Relaxed point defects in Lu3AlN (Pm-3m)

Each is one defect in a periodic cell, named by the atoms that it adds and removes. Nearby atoms may have rearranged, and its site needn't be the most stable one. Unless it was free, the lattice is the bulk crystal's, which may come from another functional.

One interstitial He atom (Al10HeLu30N10), relaxed in r2SCAN with the lattice free:
51
Lattice="-0.0019 -9.2394 -0.0004 -9.2333 4.6176 -4.6195 4.6154 -4.6191 -9.238" pbc="T T T"
Lu -2.361 -9.26 -11.579
Lu -4.631 -6.952 -11.579
N -2.322 -6.95 -11.583
He -0.574 -5.281 -11.582
Lu -2.457 -4.613 -11.586
Lu -4.633 -2.288 -11.585
N -2.322 -2.31 -11.582
Lu 2.285 -11.573 -9.263
Al -0.001 -9.255 -9.258
Lu -2.309 -6.931 -9.274
Lu 2.28 -6.911 -9.272
Al -4.626 -4.62 -9.271
Lu -2.296 -2.344 -9.271
Al -4.623 -0.006 -9.268
Al 0.04 -4.563 -9.157
Lu -2.313 -9.239 -6.988
Lu 2.318 -9.237 -6.962
Lu -4.616 -6.914 -6.983
N -2.304 -6.925 -6.973
Lu -0.004 -6.945 -6.959
N 2.301 -6.931 -6.959
Lu -6.929 -4.624 -6.963
Lu -2.301 -4.621 -6.956
N -6.928 -2.315 -6.962
Lu -4.62 -2.323 -6.964
N -2.313 -2.311 -6.961
Lu -6.937 -0.004 -6.968
N -6.93 2.307 -6.963
N 2.306 -11.54 -6.95
Lu 2.299 -4.615 -6.933
Lu -0.003 -2.289 -6.938
Al -4.577 0.053 -4.769
Al -0.004 -9.238 -4.656
Lu -2.323 -6.955 -4.66
Al -4.618 -4.637 -4.669
Lu -6.93 -2.32 -4.655
Lu -2.335 -2.291 -4.651
Lu -6.909 2.282 -4.655
Lu 2.299 -11.541 -4.647
Lu 2.304 -6.934 -4.648
Al 0 -4.621 -4.646
Lu -4.616 -6.865 -2.345
N -2.302 -6.928 -2.342
Lu -0.001 -6.95 -2.339
Lu -2.244 -4.636 -2.34
Lu -4.608 -2.545 -2.347
N -2.305 -2.324 -2.343
Lu -0.004 -2.295 -2.339
Lu -2.29 -0.001 -2.34
Al -0.009 -4.623 -0.031
Al -0.006 -0.004 -0.034
